Relaxed structures: Rh(001) on Ca-ended CaSnO3(010) (orthorhombic perovskite structure)

The metal film is strained to fit the substrate, and the learned potential PET-MAD placed it. DFT then relaxed the substrate's upper half and the film's two nearest planes, with the rest of the film rigid.

The substrate's slab alone (16 Ca, 48 O and 16 Sn atoms), relaxed in r2SCAN+rVV10:
80
Lattice="5.4976 5.6703 0 -5.4976 5.6703 0 0 0 33.268" pbc="T T F"
O 1.015 3.944 5.5
O -3.767 6.779 5.5
O 1.731 6.779 5.5
O 1.015 9.614 5.5
Sn 2.649 2.864 5.933
Sn -5.401 5.699 5.933
Sn 0.097 5.699 5.933
Sn 2.649 8.534 5.933
O -1.174 1.606 6.255
O -1.578 4.441 6.255
O 3.92 4.441 6.255
O -1.174 7.276 6.255
Ca -0.117 3.124 7.794
Ca -2.634 5.959 7.794
Ca 2.863 5.959 7.794
Ca -0.117 8.794 7.794
O 2.163 2.62 7.878
O -4.914 5.455 7.878
O 0.584 5.455 7.878
O 2.163 8.29 7.878
O -1.101 1.672 9.361
O -1.65 4.507 9.361
O 3.848 4.507 9.361
O -1.101 7.342 9.361
Sn -0.001 5.661 9.84
Sn -2.749 8.496 9.84
Sn 2.748 8.496 9.84
Sn -0.001 11.331 9.84
O 1.094 3.978 10.271
O -3.844 6.813 10.271
O 1.653 6.813 10.271
O 1.094 9.649 10.271
Ca 0.078 2.528 11.799
O -2.176 3.053 11.799
Ca -2.827 5.364 11.799
Ca 2.671 5.364 11.799
O -0.573 5.888 11.799
O 4.925 5.888 11.799
Ca 0.078 8.199 11.799
O -2.176 8.723 11.799
O 1.083 3.971 13.341
O -3.832 6.806 13.341
O 1.665 6.806 13.341
O 1.083 9.641 13.341
Sn 2.748 2.834 13.77
Sn -5.497 5.669 13.77
Sn 0 5.669 13.77
Sn 2.748 8.504 13.77
O -1.083 1.696 14.192
O -1.666 4.531 14.192
O 3.832 4.531 14.192
O -1.083 7.366 14.192
O 2.182 2.612 15.737
Ca -0.075 3.144 15.729
O -4.931 5.447 15.737
O 0.567 5.447 15.737
Ca -2.674 5.979 15.729
Ca 2.823 5.979 15.729
O 2.182 8.282 15.737
Ca -0.075 8.814 15.73
O -1.048 1.726 17.289
O -1.701 4.561 17.289
O 3.796 4.561 17.289
O -1.048 7.396 17.289
Sn 2.732 2.818 17.719
Sn -5.481 5.653 17.719
Sn 0.016 5.653 17.719
Sn 2.732 8.488 17.719
O 1.033 3.915 18.106
O -3.782 6.751 18.106
O 1.716 6.751 18.106
O 1.033 9.586 18.106
Ca -0.125 2.473 19.487
Ca -2.624 5.308 19.487
Ca 2.873 5.308 19.487
Ca -0.125 8.143 19.487
O -2.272 3.062 19.669
O -0.477 5.897 19.669
O 5.021 5.897 19.669
O -2.272 8.732 19.669

The strained film alone (36 Rh atoms), relaxed in r2SCAN+rVV10:
36
Lattice="5.4976 5.6703 0 -5.4976 5.6703 0 0 0 33.268" pbc="T T F"
Rh 0.188 1.362 21.868
Rh -1.644 3.252 21.868
Rh 2.021 3.252 21.868
Rh -3.477 5.142 21.868
Rh 0.188 5.142 21.868
Rh 3.853 5.142 21.868
Rh -1.644 7.033 21.868
Rh 2.021 7.033 21.868
Rh 0.188 8.923 21.868
Rh 0.186 3.251 23.739
Rh -1.646 5.141 23.739
Rh 2.019 5.141 23.739
Rh -3.479 7.031 23.739
Rh 0.186 7.031 23.739
Rh 3.851 7.031 23.739
Rh -1.646 8.921 23.739
Rh 2.019 8.921 23.739
Rh 0.186 10.811 23.739
Rh 0.186 1.361 25.668
Rh -1.646 3.251 25.668
Rh 2.019 3.252 25.668
Rh -3.479 5.142 25.668
Rh 0.186 5.142 25.668
Rh 3.851 5.142 25.668
Rh -1.646 7.032 25.668
Rh 2.019 7.032 25.668
Rh 0.186 8.922 25.668
Rh 0.186 3.251 27.562
Rh -1.646 5.141 27.562
Rh 2.019 5.142 27.562
Rh -3.479 7.032 27.562
Rh 0.186 7.032 27.562
Rh 3.851 7.032 27.562
Rh -1.647 8.922 27.562
Rh 2.019 8.922 27.562
Rh 0.186 10.812 27.562
